Relaxed point defects in AlRuO4 (P21/c)

Each is one defect in a periodic cell, named by the atoms that it adds and removes. Nearby atoms may have rearranged, and its site needn't be the most stable one. Unless it was free, the lattice is the bulk crystal's, which may come from another functional.

One interstitial Se atom (Al16O64Ru16Se, net moment 1.9 μB), relaxed in r2SCAN with the lattice free:
97
Lattice="-2.1978 8.9435 4.931 0.0227 17.8956 -0.0057 -15.2151 17.8734 9.928" pbc="T T T"
O -1.196 3.091 0.824
O -1.168 12.043 0.804
O -1.157 16.587 0.809
O -1.263 7.659 0.872
O -2.698 5.875 1.795
O -2.621 10.268 1.759
O -2.585 14.792 1.76
O -2.603 19.196 1.773
Ru -3.798 13.439 2.487
Ru -3.838 22.319 2.541
Se -1.236 6.764 2.627
O -2.277 12.457 3.235
O -2.244 8.012 3.334
O -4.991 12.096 3.287
O -2.265 21.453 3.263
O -2.258 16.895 3.503
O -3.711 9.81 4.235
O -3.714 18.786 4.234
O -3.71 23.222 4.239
O -6.414 23.714 4.197
O -3.566 14.412 4.272
Al -2.223 13.101 4.926
Al -2.192 15.659 4.9
Ru -4.94 11.108 4.978
Al -7.589 13.381 4.983
Ru -5.038 15.682 4.977
Ru -4.924 20.093 4.979
Al -2.26 22.269 4.969
Al -7.574 22.388 4.956
Ru -4.913 24.625 4.973
Al -7.615 26.8 4.987
O -8.766 12.071 5.733
O -6.104 12.511 5.741
O -6.163 17.018 5.682
O -6.095 21.488 5.738
O -6.111 25.945 5.701
O -8.735 16.587 5.786
O -8.74 21.054 5.76
O -8.742 25.487 5.79
O -7.569 18.831 6.635
O -7.555 27.733 6.624
O -7.547 14.301 6.668
O -10.163 14.766 6.695
O -7.509 23.271 6.663
O -10.169 23.702 6.729
O -10.181 28.18 6.674
Ru -11.337 13.443 7.424
Al -8.688 15.655 7.436
Ru -6.057 17.913 7.41
Al -8.684 20.123 7.44
Ru -11.369 22.337 7.435
Al -8.707 24.597 7.442
Ru -11.379 26.819 7.435
Ru -6.045 26.817 7.443
Al -8.695 29.065 7.415
O -7.186 16.546 8.18
O -9.886 16.969 8.206
O -9.862 21.423 8.206
O -7.237 25.477 8.172
O -9.871 25.944 8.225
O -7.203 29.935 8.183
O -9.819 30.412 8.236
O -11.308 18.744 9.124
O -8.647 19.2 9.119
O -8.679 23.664 9.089
O -11.296 27.755 9.139
O -8.635 28.173 9.127
O -11.281 23.226 9.155
O -11.273 32.209 9.172
Ru -12.499 20.106 9.906
Ru -12.383 24.581 9.883
Al -9.84 26.863 9.905
Al -15.113 27.17 9.871
Ru -12.428 29.149 9.874
Ru -12.449 33.521 9.943
Al -15.205 35.819 10.004
O -13.68 21.436 10.646
O -13.843 25.839 10.603
O -13.674 30.446 10.628
O -13.685 34.883 10.653
O -15.102 23.364 11.369
O -15.131 27.759 11.602
O -12.402 28.162 11.588
O -15.101 32.18 11.553
O -15.119 36.696 11.632
Al -16.193 33.492 12.307
Ru -13.582 26.84 12.353
Al -16.31 29.047 12.409
Al -16.287 38.02 12.385
O -14.786 29.936 13.11
O -14.753 34.406 13.091
O -14.768 38.966 13.095
O -14.824 25.462 13.157
O -16.201 32.574 13.972
O -16.178 37.195 14.025
O -16.242 41.562 14.048
O -16.249 28.151 14.085
